Relaxed structures from a DFT study of interstitial H near the interface of SiO2 on Si(001) (model 2)

They can include metastable forms and reference structures, such as a clean host or a free molecule. Learned potentials proposed many of the starting structures, and made any amorphous part.

A periodic cell (H7O84Si167, charge +1), relaxed in HSE06:
258
Lattice="12.1738 0 0 0 12.1738 0 0.0833 -0.0539 29.9199" pbc="T T T"
Si 9.063 7.116 0.015
H 12.14 8.297 0.067
Si 7.189 9.619 0.09
H 8.377 10.788 0.169
Si 4.131 5.171 0.733
Si 1.004 0.484 0.839
Si 9.954 3.256 1.017
Si 11.116 7.875 1.043
H 3.669 1.006 1.127
O 8.324 6.196 1.146
Si 12.149 4.196 1.227
O 2.048 11.47 1.23
Si 5.073 1.442 1.338
O 3.969 6.7 1.258
Si 10.966 11.821 1.368
O 2.951 9.12 1.903
Si 8.595 4.898 2.147
Si 1.089 2.42 2.304
Si 9.791 1.355 2.444
Si 4.767 3.573 2.366
Si 6.858 9.624 2.426
Si 11.976 6.178 2.454
Si 3.489 7.675 2.484
Si 10.881 9.751 2.47
Si 2.452 10.562 2.526
Si 6.104 11.937 2.678
Si 6.683 4.354 3.525
Si 2.918 3.043 3.696
Si 1.709 6.747 3.731
Si 5.408 8.165 3.706
Si 8.925 9.373 3.686
Si 7.917 0.738 3.781
Si 10.188 5.554 3.792
Si 11.569 1.882 3.853
Si 0.538 10.259 3.857
Si 4.148 11.539 3.885
Si 6.064 6.204 4.92
Si 7.261 2.598 5.033
Si 2.339 4.898 5.044
Si 9.533 7.442 5.034
Si 12.145 0.004 5.136
Si 3.546 1.267 5.104
Si 10.903 3.74 5.136
Si 1.131 8.482 5.212
Si 8.493 11.11 5.174
Si 4.771 9.787 5.258
Si 4.219 5.551 6.325
Si 5.43 1.915 6.384
Si 7.791 6.769 6.427
Si 11.401 7.95 6.449
Si 1.771 0.639 6.493
Si 9.072 3.117 6.454
Si 0.553 4.332 6.475
Si 6.647 10.441 6.488
Si 10.329 11.621 6.509
Si 2.947 9.137 6.55
Si 4.819 3.736 7.743
Si 6.037 0.102 7.787
Si 9.694 1.286 7.812
Si 1.155 2.482 7.814
Si 8.452 4.946 7.79
Si 12.072 6.143 7.819
Si 3.598 7.301 7.809
Si 7.221 8.588 7.808
Si 10.892 9.777 7.837
Si 2.374 11 7.854
Si 7.872 0.654 9.144
Si 3.003 3.096 9.132
Si 6.635 4.312 9.141
Si 4.227 11.637 9.149
Si 11.521 1.854 9.177
Si 10.268 5.516 9.179
Si 1.753 6.744 9.157
Si 5.403 7.966 9.159
Si 9.053 9.169 9.159
Si 0.548 10.38 9.19
Si 3.609 1.264 10.513
Si 7.235 2.454 10.487
Si 10.884 3.666 10.506
Si 2.378 4.913 10.487
Si 6.051 6.151 10.495
Si 9.684 7.367 10.514
Si 1.177 8.571 10.543
Si 4.816 9.812 10.504
Si 8.476 11.002 10.508
Si 12.128 0.02 10.552
Si 9.062 3.007 11.837
Si 0.549 4.29 11.819
Si 4.226 5.522 11.824
Si 6.647 10.414 11.848
Si 1.811 0.606 11.893
Si 5.436 1.839 11.879
Si 7.867 6.771 11.864
Si 11.501 7.975 11.879
Si 3.003 9.224 11.882
Si 10.306 11.547 11.897
Si 8.457 4.868 13.104
Si 3.654 7.372 13.145
Si 9.656 1.176 13.224
Si 1.202 2.476 13.15
Si 4.863 3.701 13.183
Si 12.081 6.108 13.152
Si 7.313 8.643 13.216
Si 5.989 -0.007 13.268
Si 10.944 9.761 13.332
Si 2.392 10.98 13.356
Si 11.555 1.817 14.447
Si 1.771 6.77 14.377
Si 3.043 3.067 14.493
Si 6.707 4.294 14.533
Si 10.232 5.449 14.474
Si 5.488 7.985 14.504
Si 7.826 0.543 14.604
Si 9.101 9.191 14.694
Si 0.569 10.374 14.769
Si 4.234 11.524 14.751
Si 2.514 5.009 15.678
Si 10.939 3.617 15.772
Si 6.33 6.231 15.806
Si 3.635 1.311 15.944
Si 7.367 2.467 15.853
Si 9.37 7.142 15.863
Si 12.12 0.171 16.004
Si 1.136 8.375 15.968
Si 4.84 9.587 16.107
Si 8.462 10.998 16.142
O 7.838 6.686 16.426
Si 0.581 4.509 16.93
Si 4.206 6.043 17.006
Si 11.462 7.312 17.109
Si 10.079 0.273 17.234
Si 5.53 2.004 17.185
Si 9.331 2.599 17.169
Si 1.764 0.948 17.318
Si 3.198 8.224 17.26
Si 6.746 9.948 17.52
O 12.081 5.872 17.567
O 5.275 3.338 18.075
O 5.987 0.845 18.216
H 2.127 11.991 18.204
Si 1.435 3.03 18.486
O 11.327 8.1 18.512
O 9.135 3.355 18.633
Si 4.243 4.42 18.688
O 3.003 8.479 18.871
O 2.855 3.646 19.019
Si 6.008 11.6 18.97
O 9.893 10.151 19.193
Si 7.288 8.39 19.344
O 8.837 7.839 19.428
Si 10.47 11.646 19.393
O 6.269 7.12 19.509
O 4.51 11.317 19.53
Si 10.244 8.632 19.557
O 0.448 2.931 19.766
O 12.039 11.664 19.847
O 4.858 4.948 20.086
Si 8.902 3.193 20.226
O 7.03 11.704 20.226
O 7.878 1.978 20.49
Si 2.943 8.294 20.474
H 7.069 9.225 20.546
O 9.621 0.069 20.636
O 2.333 0.034 20.707
Si 5.393 6.357 20.656
O 8.242 4.488 20.944
O 1.456 7.835 20.907
Si 3.632 11.244 20.875
Si 8.091 0.461 20.996
O 10.305 2.871 20.954
O 4.099 7.278 21.006
O 10.992 8.617 20.98
Si 0.771 12.099 21.127
Si 11.89 2.734 21.178
O 3.191 9.726 21.155
O 0.178 1.293 21.738
Si 12.227 7.869 21.707
O 11.734 6.344 21.848
O 6.324 5.965 21.937
O 4.554 11.677 22.115
O 0.138 3.814 22.283
Si 7.369 4.766 22.287
O 0.755 10.977 22.265
H 7.902 0.325 22.442
O 6.628 3.396 22.764
Si 12.063 5.24 22.96
O 0.209 8.615 23.148
O 8.336 5.174 23.53
Si 0.157 10.19 23.513
O 5.098 1.433 23.684
O 1.238 5.703 23.699
O 10.822 10.734 23.723
Si 4.692 12.058 23.659
Si 6.188 2.538 24.059
O 10.897 5.243 24.067
O 5.803 11.157 24.402
O 3.273 11.834 24.398
O 9.621 3.074 24.628
Si 9.486 4.691 24.564
O 8.325 10.52 24.633
O 7.412 1.754 24.786
O 1.05 10.477 24.845
O 6.526 8.661 24.887
Si 9.815 11.027 24.938
O 3.363 5.162 24.976
O 5.789 6.132 25.012
O 5.517 3.546 25.114
O 9.72 0.449 25.218
Si 1.779 5.328 25.152
Si 6.844 10.217 25.167
Si 8.911 1.841 25.381
Si 4.835 4.929 25.522
Si 2.487 10.921 25.454
O 1.12 3.914 25.614
O 3.362 9.61 25.824
Si 6.201 7.431 25.867
O 9.198 5.255 26.054
O 10.403 10.11 26.14
O 1.417 6.535 26.169
O 3.025 2.433 26.674
O 0.578 1.535 26.828
Si 1.488 2.896 26.814
O 7.475 7.087 26.806
O 4.956 7.8 26.831
O 6.76 10.441 26.789
O 2.296 11.719 26.852
O 8.843 2.202 26.96
O 4.771 4.949 27.141
Si 3.828 8.881 27.191
H 3.707 2.571 27.335
Si 8.338 5.807 27.293
O 12.186 8.471 27.369
Si 11.327 9.838 27.414
Si 1.212 7.362 27.532
Si 1.058 0.209 27.639
O 12.141 11.197 27.733
O 7.327 4.642 27.821
O 2.56 8.188 27.9
O 1.191 3.686 28.178
Si 5.793 4.349 28.223
O 4.531 9.943 28.205
Si 5.992 10.642 28.203
O 5.478 2.742 28.275
O 5.803 0.06 28.41
O 9.501 0.197 28.424
Si 9 1.754 28.481
O 9.306 6.238 28.531
O 0.941 6.283 28.715
O 10.286 9.804 28.685
O 1.357 0.679 29.166
Si 6.037 1.484 29.161
O 7.625 1.729 29.314
O 9.944 2.743 29.336
Si 1.317 4.804 29.316
Si 9.9 11.186 29.431
O 5.484 5.063 29.633
O 8.079 8.251 29.55
O 2.864 4.764 29.832

A periodic cell (H7O84Si167, net moment 1 μB), relaxed in HSE06:
258
Lattice="12.1738 0 0 0 12.1738 0 0.0833 -0.0539 29.9199" pbc="T T T"
H 12.116 8.156 0.062
H 8.279 10.876 0.138
Si 9.043 7.02 0.255
Si 4.083 5.269 0.69
O 7.872 8.081 0.658
Si 1.018 0.424 0.84
Si 6.15 10.534 0.788
O 8.515 5.702 1.033
H 3.503 1.33 1.065
Si 10.012 3.059 1.088
O 3.838 6.812 1.096
Si 11.158 7.77 1.113
Si 12.17 4.107 1.229
O 2.116 11.45 1.209
Si 4.903 1.793 1.252
Si 11.021 11.677 1.292
Si 7.233 8.838 1.984
O 2.96 9.099 1.969
Si 5.987 0.065 2.34
Si 1.126 2.356 2.308
Si 8.699 4.638 2.261
Si 9.895 1.165 2.445
Si 4.72 3.784 2.396
Si 12.031 6.073 2.483
Si 3.518 7.644 2.464
Si 10.979 9.671 2.481
Si 2.503 10.568 2.526
Si 7.902 0.642 3.618
Si 6.718 4.274 3.569
Si 5.563 7.961 3.564
Si 8.997 9.215 3.616
Si 2.938 3.019 3.704
Si 1.766 6.674 3.734
Si 10.255 5.464 3.843
Si 4.267 11.52 3.758
Si 11.616 1.814 3.861
Si 0.604 10.228 3.86
Si 7.287 2.459 4.99
Si 6.102 6.106 4.951
Si 9.609 7.367 5.043
Si 8.465 11.001 5.031
Si 3.613 1.198 5.057
Si 2.364 4.84 5.079
Si 4.918 9.697 5.061
Si 12.186 12.12 5.14
Si 10.949 3.651 5.164
Si 1.195 8.431 5.192
Si 4.261 5.47 6.343
Si 5.468 1.834 6.373
Si 9.087 3.029 6.429
Si 7.842 6.707 6.422
Si 11.469 7.892 6.443
Si 3.075 9.087 6.431
Si 6.687 10.359 6.427
Si 10.306 11.546 6.415
Si 1.833 0.582 6.464
Si 0.586 4.268 6.502
Si 4.863 3.657 7.743
Si 6.073 0.013 7.753
Si 9.714 1.198 7.773
Si 1.209 2.411 7.808
Si 8.485 4.872 7.771
Si 12.113 6.092 7.824
Si 3.654 7.267 7.769
Si 7.264 8.531 7.785
Si 10.913 9.734 7.789
Si 2.453 10.923 7.788
Si 7.899 0.585 9.12
Si 11.55 1.782 9.141
Si 3.045 3.035 9.132
Si 6.673 4.254 9.136
Si 1.805 6.712 9.131
Si 5.446 7.918 9.142
Si 9.091 9.122 9.137
Si 0.596 10.332 9.124
Si 4.267 11.573 9.127
Si 10.297 5.459 9.164
Si 3.648 1.201 10.501
Si 7.272 2.391 10.47
Si 10.92 3.603 10.478
Si 2.422 4.875 10.464
Si 6.085 6.103 10.483
Si 9.71 7.317 10.496
Si 1.205 8.535 10.512
Si 4.851 9.759 10.493
Si 8.509 10.948 10.496
Si 12.174 12.133 10.518
Si 9.097 2.959 11.82
Si 0.584 4.25 11.791
Si 4.257 5.485 11.815
Si 6.677 10.371 11.84
Si 1.841 0.562 11.877
Si 5.469 1.792 11.867
Si 7.895 6.733 11.855
Si 11.528 7.937 11.857
Si 3.026 9.187 11.866
Si 10.347 11.5 11.873
Si 1.235 2.441 13.133
Si 8.486 4.825 13.089
Si 12.11 6.07 13.13
Si 3.674 7.338 13.136
Si 9.697 1.132 13.207
Si 4.891 3.66 13.168
Si 7.337 8.606 13.213
Si 10.969 9.721 13.322
Si 2.416 10.943 13.348
Si 6.018 12.126 13.261
Si 11.587 1.79 14.438
Si 1.79 6.742 14.372
Si 3.07 3.038 14.485
Si 6.728 4.266 14.519
Si 10.26 5.42 14.457
Si 5.505 7.962 14.501
Si 7.858 0.512 14.588
Si 9.122 9.165 14.693
Si 4.253 11.5 14.746
Si 0.589 10.344 14.764
Si 2.538 4.983 15.672
Si 7.389 2.438 15.834
Si 10.963 3.592 15.763
Si 6.347 6.205 15.797
Si 3.654 1.288 15.947
Si 9.391 7.111 15.852
Si 12.145 0.148 16.004
Si 1.149 8.345 15.969
Si 4.849 9.567 16.108
Si 8.48 10.982 16.142
O 7.859 6.655 16.415
Si 0.607 4.477 16.924
Si 4.22 6.037 17.003
Si 11.474 7.277 17.111
Si 10.094 0.274 17.22
Si 5.555 1.991 17.177
Si 9.339 2.595 17.162
Si 1.785 0.924 17.332
Si 3.204 8.217 17.282
Si 6.742 9.961 17.525
O 12.105 5.84 17.561
O 5.317 3.344 18.046
O 6.002 0.853 18.236
H 2.162 11.972 18.222
Si 1.465 3.016 18.497
O 11.327 8.04 18.526
O 9.113 3.356 18.622
Si 4.277 4.411 18.673
O 2.997 8.499 18.892
O 2.901 3.617 19.002
Si 6.021 11.612 18.997
O 9.969 10.162 19.142
Si 7.277 8.412 19.345
O 8.831 7.88 19.433
Si 10.51 11.665 19.373
O 6.262 7.136 19.489
Si 10.257 8.641 19.547
O 4.539 11.364 19.609
O 0.506 2.969 19.8
O 12.081 11.735 19.818
O 4.887 4.944 20.07
Si 8.91 3.196 20.224
O 7.075 11.698 20.226
O 7.9 1.975 20.507
Si 2.952 8.318 20.502
O 9.654 0.058 20.627
Si 5.397 6.363 20.64
H 7.042 9.23 20.555
O 2.353 0.02 20.806
O 10.328 2.853 20.905
Si 8.13 0.456 21.005
O 8.281 4.494 20.967
O 4.088 7.261 20.994
O 1.458 7.906 20.96
O 10.987 8.648 20.975
Si 3.679 11.264 20.966
Si 0.77 12.116 21.147
Si 11.904 2.755 21.188
O 3.264 9.73 21.204
Si 12.21 7.91 21.733
O 0.202 1.321 21.757
O 11.732 6.376 21.838
O 6.342 5.993 21.912
O 0.626 10.967 22.242
O 4.602 11.709 22.208
O 0.071 3.843 22.31
Si 7.379 4.795 22.292
H 7.948 0.312 22.451
O 6.618 3.429 22.736
Si 12.02 5.281 22.973
O 0.119 8.645 23.184
Si 12.203 10.228 23.527
O 8.292 5.235 23.564
Si 4.64 0 23.749
O 5.013 1.564 23.733
O 1.205 5.72 23.702
O 10.686 10.76 23.74
Si 6.16 2.634 24.071
O 10.85 5.335 24.071
O 3.174 11.895 24.369
Si 9.443 4.827 24.636
O 5.726 11.389 24.638
O 7.388 1.839 24.777
O 9.573 3.217 24.764
O 0.943 10.567 24.827
O 8.224 10.689 24.874
O 3.315 5.18 24.98
O 5.675 6.342 24.977
O 6.377 8.894 25
Si 9.761 11.129 25.016
O 5.563 3.725 25.086
O 9.727 0.572 25.206
Si 1.73 5.328 25.16
Si 8.869 1.929 25.43
Si 6.738 10.413 25.411
Si 2.394 10.972 25.43
Si 4.812 5.075 25.5
O 1.068 3.904 25.591
O 3.228 9.631 25.785
Si 6.075 7.604 25.902
O 9.186 5.5 26.091
O 1.344 6.523 26.178
O 10.408 10.21 26.172
O 2.988 2.451 26.62
O 0.528 1.523 26.843
Si 1.443 2.879 26.792
O 7.375 7.266 26.794
O 2.248 11.76 26.829
O 4.842 7.906 26.895
O 8.751 2.215 27.012
O 6.622 10.574 27.042
O 4.779 5.126 27.115
Si 3.679 8.966 27.199
H 3.676 2.605 27.271
Si 8.289 6.049 27.323
O 12.067 8.432 27.369
Si 1.115 7.355 27.539
Si 11.261 9.837 27.476
Si 1.015 0.197 27.666
O 7.334 4.835 27.826
O 12.165 11.136 27.808
O 2.43 8.229 27.893
O 5.52 2.917 28.154
O 1.159 3.676 28.152
Si 5.8 4.515 28.192
O 4.288 10.084 28.194
O 5.389 0.309 28.31
O 9.546 0.206 28.442
Si 5.689 10.883 28.367
Si 8.926 1.698 28.516
O 9.155 6.61 28.576
O 0.893 6.25 28.713
O 10.189 9.768 28.695
Si 5.901 1.639 29.087
O 1.359 0.688 29.174
O 7.505 1.59 29.272
Si 1.295 4.776 29.305
O 9.805 2.727 29.398
Si 9.712 11.126 29.479
O 5.461 5.153 29.627
O 2.855 4.737 29.786

A periodic cell (H7O84Si167, charge -1), relaxed in HSE06:
258
Lattice="12.1738 0 0 0 12.1738 0 0.0833 -0.0539 29.9199" pbc="T T T"
H 12.066 8.133 0.063
Si 8.986 6.986 0.286
Si 7.011 10.713 0.442
Si 4.1 5.241 0.693
Si 0.918 0.377 0.836
O 7.819 7.968 0.798
O 8.571 5.568 0.955
H 3.543 1.221 1.136
Si 10.048 3.018 1.119
O 3.849 6.779 1.106
Si 11.121 7.74 1.122
Si 4.948 1.706 1.245
Si 0.016 4.097 1.246
O 2.028 11.401 1.175
Si 10.886 11.613 1.275
O 2.99 9.083 1.929
Si 7.264 8.977 2.073
Si 6.167 12.118 2.21
Si 1.129 2.319 2.3
Si 8.721 4.595 2.259
Si 4.748 3.722 2.363
Si 9.914 1.138 2.49
Si 12.042 6.065 2.491
Si 3.549 7.637 2.461
Si 10.995 9.634 2.502
Si 2.514 10.549 2.485
H 6.791 10.218 3.055
Si 5.599 7.975 3.538
Si 7.923 0.619 3.633
Si 6.73 4.248 3.554
Si 4.357 11.478 3.622
Si 2.961 2.986 3.675
Si 1.787 6.668 3.728
Si 9.049 9.136 3.66
Si 10.272 5.44 3.845
Si 0.639 10.202 3.847
Si 11.646 1.791 3.877
Si 6.113 6.099 4.908
Si 3.676 1.144 4.972
Si 7.311 2.442 4.984
Si 4.933 9.685 5.02
Si 8.508 10.957 5.014
Si 2.391 4.818 5.051
Si 9.665 7.326 5.076
Si 0.045 12.088 5.138
Si 10.971 3.63 5.163
Si 1.22 8.415 5.196
Si 5.487 1.81 6.346
Si 4.287 5.454 6.318
Si 1.894 0.55 6.417
Si 9.107 3.011 6.425
Si 7.855 6.681 6.403
Si 3.105 9.086 6.417
Si 6.707 10.342 6.39
Si 10.33 11.526 6.411
Si 0.617 4.252 6.487
Si 11.508 7.865 6.463
Si 6.097 -0.011 7.728
Si 4.88 3.636 7.717
Si 3.678 7.255 7.746
Si 9.742 1.179 7.765
Si 1.251 2.382 7.771
Si 8.499 4.855 7.761
Si 12.152 6.066 7.83
Si 7.278 8.515 7.758
Si 10.938 9.718 7.787
Si 2.477 10.908 7.778
Si 7.918 0.568 9.103
Si 11.585 1.766 9.117
Si 3.068 3.019 9.114
Si 6.688 4.231 9.12
Si 1.839 6.696 9.126
Si 5.466 7.901 9.124
Si 9.104 9.105 9.118
Si 0.619 10.321 9.117
Si 4.293 11.559 9.113
Si 10.317 5.442 9.151
Si 3.668 1.187 10.487
Si 7.287 2.372 10.456
Si 10.945 3.585 10.459
Si 2.447 4.857 10.454
Si 6.101 6.085 10.465
Si 9.726 7.303 10.48
Si 1.227 8.522 10.501
Si 4.869 9.742 10.479
Si 8.524 10.932 10.481
Si 12.193 12.122 10.507
Si 9.116 2.944 11.8
Si 0.602 4.238 11.778
Si 4.278 5.47 11.806
Si 7.911 6.718 11.839
Si 11.544 7.927 11.842
Si 6.692 10.358 11.828
Si 1.858 0.553 11.866
Si 5.484 1.779 11.857
Si 3.045 9.176 11.856
Si 10.36 11.491 11.86
Si 1.247 2.43 13.124
Si 8.502 4.81 13.072
Si 12.123 6.059 13.114
Si 3.691 7.325 13.125
Si 9.708 1.122 13.197
Si 4.906 3.647 13.16
Si 7.351 8.592 13.199
Si 10.982 9.712 13.309
Si 2.43 10.933 13.338
Si 6.03 12.114 13.251
Si 11.595 1.785 14.431
Si 10.271 5.411 14.444
Si 1.802 6.731 14.356
Si 3.081 3.03 14.476
Si 6.744 4.256 14.506
Si 5.519 7.953 14.491
Si 7.867 0.506 14.579
Si 9.133 9.157 14.681
Si 4.264 11.492 14.738
Si 0.6 10.339 14.752
Si 2.542 4.974 15.663
Si 7.396 2.432 15.829
Si 10.968 3.587 15.76
Si 6.36 6.195 15.783
Si 9.401 7.102 15.836
Si 3.66 1.281 15.94
Si 1.16 8.337 15.95
Si 12.149 0.141 15.997
Si 4.86 9.558 16.098
Si 8.486 10.975 16.132
O 7.872 6.645 16.406
Si 0.61 4.479 16.921
Si 4.229 6.027 16.987
Si 11.483 7.279 17.093
Si 10.095 0.269 17.215
Si 5.559 1.988 17.17
Si 9.342 2.594 17.163
Si 1.786 0.924 17.324
Si 3.21 8.206 17.263
Si 6.748 9.958 17.522
O 12.114 5.845 17.562
O 5.318 3.335 18.048
O 6.011 0.848 18.225
H 2.154 11.972 18.215
Si 1.464 3.017 18.493
O 11.329 8.069 18.496
O 9.112 3.356 18.625
Si 4.277 4.409 18.664
O 2.992 8.486 18.874
O 2.9 3.616 18.999
Si 6.013 11.61 18.992
O 9.927 10.157 19.149
Si 7.289 8.405 19.334
O 8.839 7.854 19.411
Si 10.479 11.659 19.373
O 6.261 7.139 19.486
Si 10.254 8.637 19.529
O 4.521 11.367 19.583
O 0.503 2.973 19.797
O 12.046 11.714 19.828
O 4.882 4.949 20.062
Si 8.904 3.206 20.228
O 7.044 11.708 20.241
O 7.89 1.986 20.506
Si 2.943 8.316 20.483
H 7.075 9.225 20.547
O 9.626 0.063 20.622
Si 5.393 6.368 20.634
O 2.316 0.025 20.75
O 10.325 2.872 20.911
O 1.453 7.893 20.944
Si 3.641 11.274 20.929
Si 8.106 0.468 21.01
O 8.27 4.499 20.976
O 4.085 7.269 20.985
O 10.99 8.646 20.954
Si 0.746 12.117 21.142
Si 11.902 2.768 21.188
O 3.239 9.737 21.172
O 0.184 1.326 21.748
Si 12.206 7.907 21.722
O 11.716 6.377 21.828
O 6.331 5.997 21.908
O 4.524 11.746 22.182
O 0.087 3.855 22.306
Si 7.366 4.801 22.303
O 0.644 10.983 22.256
H 7.93 0.331 22.456
O 6.611 3.436 22.754
Si 12.001 5.29 22.975
O 0.122 8.65 23.165
Si 12.23 10.229 23.539
O 8.267 5.25 23.577
Si 4.611 0.019 23.725
O 4.999 1.577 23.712
O 1.155 5.772 23.729
O 10.725 10.774 23.771
Si 6.125 2.655 24.089
O 10.816 5.323 24.052
O 3.172 11.943 24.413
O 5.739 11.374 24.515
Si 9.419 4.821 24.644
O 9.54 3.206 24.743
O 8.227 10.636 24.728
O 7.338 1.875 24.836
O 0.983 10.533 24.83
O 5.621 6.346 24.948
O 6.346 8.868 24.915
O 3.241 5.239 25.017
Si 9.736 11.11 25.008
O 5.469 3.743 25.068
O 9.658 0.552 25.209
Si 1.658 5.405 25.206
Si 6.74 10.389 25.288
Si 8.841 1.934 25.45
Si 4.746 5.103 25.501
Si 2.397 11.008 25.472
O 0.99 3.98 25.628
O 3.3 9.725 25.849
Si 6.049 7.607 25.863
O 9.183 5.492 26.1
O 1.275 6.623 26.201
O 10.324 10.194 26.198
O 2.919 2.485 26.589
O 7.363 7.263 26.73
O 0.461 1.57 26.849
Si 1.383 2.924 26.801
O 4.838 7.922 26.877
O 6.657 10.581 26.9
O 2.152 11.781 26.861
O 8.798 2.241 27.026
O 4.736 5.166 27.112
H 3.627 2.634 27.223
Si 8.257 6.053 27.315
Si 3.729 9.02 27.252
O 12.02 8.509 27.485
Si 1.095 7.443 27.59
Si 11.13 9.883 27.557
Si 0.911 0.232 27.68
O 7.289 4.829 27.77
O 12.023 11.205 27.825
O 2.428 8.319 27.901
O 5.414 2.933 28.107
O 5.484 0.324 28.209
O 1.13 3.714 28.167
Si 5.758 4.519 28.169
O 4.43 10.079 28.259
Si 5.845 10.903 28.299
O 9.346 0.188 28.506
Si 8.887 1.735 28.546
O 9.081 6.632 28.581
O 0.939 6.297 28.738
O 10.004 9.806 28.732
Si 5.852 1.668 29.044
O 1.274 0.707 29.184
O 7.45 1.807 29.264
Si 1.304 4.805 29.325
O 9.851 2.683 29.426
O 5.468 5.147 29.615
Si 9.37 11.099 29.568
O 2.868 4.724 29.782
